Relaxed surfaces of LaYS3 (Ibca)

Miller indices refer to the conventional cell with roughly a = 13.0 Å, b = 13.1 Å, c = 13.1 Å. A slab's termination, or an adsorbate's site, needn't be the most stable one. Unless it was free, the lattice is the bulk crystal's, which may come from another functional.

A (111) slab (24 La, 72 S and 24 Y atoms), relaxed in r2SCAN:
120
Lattice="18.4842 0 0 9.2096 16.0435 0 0 0 26.0452" pbc="T T F"
S 9.128 2.712 7.932
S 16.317 14.576 7.882
S 20.77 14.792 7.917
S 4.582 2.423 8.324
S 18.886 10.978 8.33
S 11.715 14.854 8.429
S 18.812 2.943 8.51
S 13.642 3.134 8.51
S 11.719 6.333 8.485
S 16.213 6.335 8.505
S 20.612 6.762 8.464
S 22.772 10.849 8.531
La 9.255 0.046 8.923
La 18.242 8.299 8.956
Y 16.218 3.657 9.099
Y 2.744 4.21 9.099
La 13.39 0.419 9.191
La 0.259 0.213 9.251
Y 6.923 3.424 9.257
La 13.937 7.819 9.256
Y 16.778 12.363 9.255
La 22.888 8.199 9.354
Y 20.845 12.563 9.443
La 14.228 15.793 9.375
Y 11.092 3.856 9.453
La 9.705 7.86 9.627
S 11.812 9.868 9.748
S 8.795 13.225 9.712
S 7.149 9.096 9.849
Y 24.942 11.769 9.802
Y 11.545 12.556 9.765
S 16.109 0.989 10.037
S 5.129 5.453 9.982
S 15.942 9.788 10.02
S 14.211 12.965 10.242
S 8.741 5.248 10.253
S 23.296 13.863 10.252
S 7.183 1.26 10.738
S 11.237 1.314 10.698
S 18.538 13.706 10.662
S 20.658 3.957 11.702
S 16.348 4.149 11.682
S 18.621 7.969 11.712
S 0.56 0.261 12.027
S 13.756 7.66 12.025
S 22.796 8.498 12.148
S 11.777 4.386 12.159
S 21.027 11.606 12.17
S 4.185 0.098 12.276
S 9.698 8.223 12.393
S 6.763 11.588 12.437
S 11.296 12.321 12.396
Y 16.148 8.994 12.633
Y 16.638 1.548 12.659
La 4.336 5.646 12.703
Y 7.019 8.879 12.717
Y 12.041 9.701 12.67
La 8.778 13.652 12.658
La 9.275 5.395 13.023
La 18.517 5.395 13.023
La 13.879 13.417 13.023
La 23.122 13.417 13.023
Y 11.531 1.912 13.328
La 14.213 5.145 13.342
Y 6.509 1.09 13.375
Y 2.401 1.797 13.413
Y 20.395 9.243 13.386
La 18.981 13.183 13.387
S 16.462 14.513 13.649
S 20.996 15.247 13.609
S 8.851 2.568 13.652
S 14.365 10.693 13.769
S 14.237 2.293 13.898
S 6.772 6.405 13.886
S 25.216 15.229 13.875
S 4.793 3.131 14.02
S 17.99 10.53 14.019
S 18.412 2.822 14.333
S 16.376 6.834 14.343
S 20.686 6.642 14.363
S 7.312 9.477 15.347
S 11.366 9.531 15.307
S 9.22 13.128 15.383
S 9.809 5.543 15.792
S 22.947 12.971 15.793
S 13.548 13.869 15.803
S 2.607 1.003 16.025
S 20.924 9.802 16.008
S 13.42 5.338 16.063
S 11.4 1.695 16.196
Y 21.301 15.066 16.243
S 6.737 0.923 16.297
S 18.964 13.609 16.333
Y 16.214 14.278 16.28
La 8.844 2.931 16.419
Y 7.457 6.935 16.592
Y 25.398 14.271 16.602
La 14.145 2.592 16.691
La 13.531 11.041 16.67
La 4.612 2.972 16.789
Y 11.626 7.367 16.788
La 18.29 10.578 16.794
Y 10.981 14.472 16.79
Y 15.805 6.581 16.946
Y 20.815 7.134 16.947
La 23.644 10.372 16.854
La 18.792 2.492 17.089
La 9.294 10.745 17.122
S 20.82 4.456 17.54
S 4.907 7.656 17.535
S 18.221 7.848 17.535
S 23.471 15.986 17.514
S 16.421 4.029 17.581
S 6.83 4.458 17.56
S 16.044 11.98 17.616
S 13.968 8.368 17.721
S 27.357 15.857 17.715
S 9.421 8.079 18.113
S 6.989 12.043 18.128
S 11.442 12.258 18.163

A (011) slab (16 La, 48 S and 16 Y atoms), relaxed in r2SCAN with the first 40 atoms held:
80
Lattice="11.3319 0 0 -3.8207 10.6683 0 0 0 32.7469" pbc="T T F"
La 3.442 1.566 12.453
S -0.765 7.057 12.559
S 6.659 8.993 12.669
S 0.568 1.717 12.795
Y 0.3 4.481 12.839
Y 4.055 9.815 12.839
S 8.939 3.801 12.883
S 6.224 1.321 13.009
S 3.083 4.347 13.118
La 7.828 6.456 13.225
S 2.805 8.12 14.649
Y -3.52 10.457 14.767
S 3.086 0.102 14.869
S 6.09 5.15 15.118
S 8.961 0.209 15.192
La 7.526 2.68 15.155
La -0.051 8.014 15.155
S 0.633 5.257 15.441
Y 3.419 5.571 15.544
S 8.426 7.908 15.661
La 3.403 9.571 17.086
S 0.636 1.012 17.192
S 8.828 4.038 17.302
S 6.113 1.558 17.428
Y 3.42 0.878 17.472
S 3.152 3.643 17.515
Y 7.175 6.212 17.472
S 4.571 7.035 17.642
S 0.664 8.971 17.751
La 0.278 3.794 17.858
S 8.35 7.961 19.282
Y 7.838 2.46 19.399
S 4.662 10.4 19.502
La 11.308 0.017 19.788
S 6.542 4.833 19.825
La 3.732 5.351 19.788
S 0.922 5.869 19.751
S 2.802 0.302 20.074
Y -0.375 8.242 20.177
S -0.887 2.741 20.294
S 4.497 6.243 7.929
S 1.204 9.368 7.968
La -0.685 4.076 8.131
S -1.497 6.705 8.194
S 1.01 1.731 8.264
S 8.009 3.583 8.398
Y 7.138 6.236 8.532
S 6.79 8.863 8.473
Y 3.426 0.681 8.567
La 3.969 8.958 8.611
S 4.618 2.535 9.959
Y 0.213 7.725 10.023
S 0.838 4.994 10.231
La 11.234 0.048 10.426
S 8.436 0.479 10.441
La 3.67 5.28 10.419
S -1.094 10.051 10.697
Y 7.223 2.859 10.903
S 6.442 5.522 10.969
S 2.856 7.995 10.994
S 6.709 1.693 21.813
La 7.15 6.834 21.756
S 2.878 3.598 21.88
S 4.293 7.079 21.984
Y 0.333 4.501 22.181
S 1.307 9.138 22.238
Y 4.027 9.843 22.152
S -1.35 6.662 22.31
S 6.775 9.637 22.288
La 3.929 1.087 22.686
Y 4.064 5.01 23.848
S -0.902 2.906 24.001
S 6.737 5.464 24.151
La 7.495 2.745 24.26
La -0.051 7.955 24.3
Y 10.893 0.415 24.388
S 1.567 5.751 24.429
S -1.66 10.288 24.525
S 4.484 10.653 24.735
S 4.744 2.629 24.866

A (101) slab (16 La, 48 S and 16 Y atoms), relaxed in r2SCAN with the first 40 atoms held:
80
Lattice="11.3319 0 0 3.7676 10.6872 0 0 0 32.6452" pbc="T T F"
S 6.527 2.341 12.445
Y 7.161 5.068 12.468
S 6.645 10.618 12.486
S 14.122 8.466 12.715
La 3.717 2.631 12.876
La 11.267 7.974 12.876
S 8.412 7.483 13.036
Y 0.273 0.193 13.283
S 12.239 2.921 13.306
S 4.557 5.331 13.266
Y 7.797 9.529 14.8
S 8.335 4.37 14.887
S 11.981 6.201 14.999
S 10.583 9.596 15.123
La 7.171 1.733 15.188
La 3.389 7.077 15.188
S 9.953 1.13 15.253
S 5.126 9.369 15.377
S 4.297 1.512 15.489
Y 10.942 3.735 15.576
S 4.647 5.395 17.11
Y 10.917 7.727 17.093
S 8.133 8.036 17.069
S 1.336 2.475 17.34
La 7.473 5.289 17.5
La 15.022 10.633 17.5
S 13.61 8.103 17.66
S 6.812 2.542 17.931
Y 4.029 2.852 17.908
S 10.298 5.183 17.89
Y 4.003 6.843 19.425
S 10.649 9.066 19.511
S 9.819 1.209 19.624
S 4.993 9.448 19.748
La 11.557 3.501 19.813
La 7.775 8.845 19.813
S 4.362 0.982 19.878
S 2.964 4.377 20.001
S 6.61 6.208 20.114
Y 7.148 1.049 20.201
S 8.499 0.09 7.851
S 12.11 2.647 7.868
S 6.003 2.832 8.197
Y 3.356 2.259 8.285
La 7.427 5.276 8.34
S 9.201 7.409 8.255
La 14.999 10.62 8.43
S 6.585 10.46 8.554
S 3.003 7.876 8.652
Y 11.655 8.366 8.841
Y 7.72 1.533 9.997
S 6.07 6.544 10.322
S 3.11 3.794 10.358
S 8.744 4.103 10.397
La 11.569 3.529 10.532
La 7.832 8.835 10.472
S 11.946 6.338 10.703
S 10.513 9.808 10.798
S 10.352 0.923 10.894
Y 3.351 6.498 10.92
S 10.322 5.335 21.649
S 14.011 7.689 21.633
Y 14.687 10.412 21.711
S 6.477 3.131 22.003
La 11.236 7.991 22.156
S 12.084 2.149 22.289
La 3.588 2.544 22.272
S 8.407 8.228 22.484
S 8.307 0.029 22.571
Y 7.744 5.533 22.672
Y 11.476 4.385 23.865
S 4.391 9.723 24.124
La 7.181 1.825 24.291
S 2.826 4.268 24.293
La 3.366 6.986 24.257
S 4.58 0.726 24.394
Y 6.874 9.138 24.362
S 8.951 3.926 24.65
S 6.216 6.587 24.646
S 11.883 6.94 24.657

A (110) slab (16 La, 48 S and 16 Y atoms), relaxed in r2SCAN with the first 40 atoms held:
80
Lattice="11.3319 0 0 -3.7436 10.6956 0 0 0 32.6883" pbc="T T F"
S 2.783 0.246 12.441
La 7.852 2.469 12.524
S -0.606 2.841 12.564
S 2.466 7.905 12.804
La 11.305 0.019 12.909
La 3.768 5.367 12.909
S 5.07 2.829 13.013
S 8.141 7.892 13.253
La -0.316 8.264 13.294
S 4.752 10.488 13.376
Y 3.417 1.595 14.812
S 8.207 3.831 14.999
S 5.18 6.775 15.015
S 2.332 4.165 15.067
Y -0.339 3.586 15.219
Y 3.455 8.934 15.219
S 0.813 1.037 15.439
S -0.675 6.298 15.371
S 0.848 9.849 15.423
Y 7.873 6.473 15.626
La 4.069 5.152 17.145
S 4.494 10.671 17.062
S 4.668 2.317 17.185
S -2.84 8.44 17.425
La 7.523 2.702 17.53
La -0.015 8.05 17.53
S 2.811 7.66 17.634
La 10.977 0.252 17.915
S -0.954 3.087 17.874
S 6.809 5.429 17.997
Y 3.429 9.626 19.433
S 2.901 4.367 19.62
S -0.877 6.251 19.636
S 0.646 9.802 19.688
Y 4.053 1.819 19.84
Y 7.847 7.166 19.84
S 1.382 1.24 19.992
S 6.122 9.325 20.044
S 6.839 1.573 20.06
Y 0.297 3.809 20.247
S 0.739 5.374 7.851
S 8.535 7.758 7.997
S 4.91 3.251 8.24
La -3.297 10.478 8.162
S 10.304 2.181 8.25
La 7.534 2.555 8.426
La 0.052 7.986 8.509
La 3.388 5.55 8.715
S 2.868 8.353 8.698
S 3.043 0.08 8.75
Y -0.319 4.164 10.031
S 8.219 4.368 10.339
S 6.687 0.861 10.389
S 6.714 9.67 10.4
Y 4.082 1.829 10.531
Y 7.884 7.134 10.567
S 2.342 3.947 10.783
S 5.225 6.531 10.765
S -0.694 6.782 10.883
Y 4.095 9.054 10.98
S 6.48 5.52 21.632
S 3.139 8.126 21.696
La 0.247 7.846 21.774
S 9.925 2.464 21.957
La 3.713 5.344 22.221
S -2.523 8.114 22.253
La -3.728 10.652 22.298
S 4.311 2.509 22.447
S 0.885 5.151 22.636
La 7.182 2.865 22.704
Y 6.981 6.858 23.891
Y -0.445 3.527 24.119
Y 3.483 8.945 24.193
S 0.669 8.958 24.338
S 6.092 9.41 24.254
Y 4.024 0.803 24.418
S 1.351 1.545 24.447
S 8.533 4.676 24.59
S 6.644 0.941 24.709
S 4.421 6.424 24.698
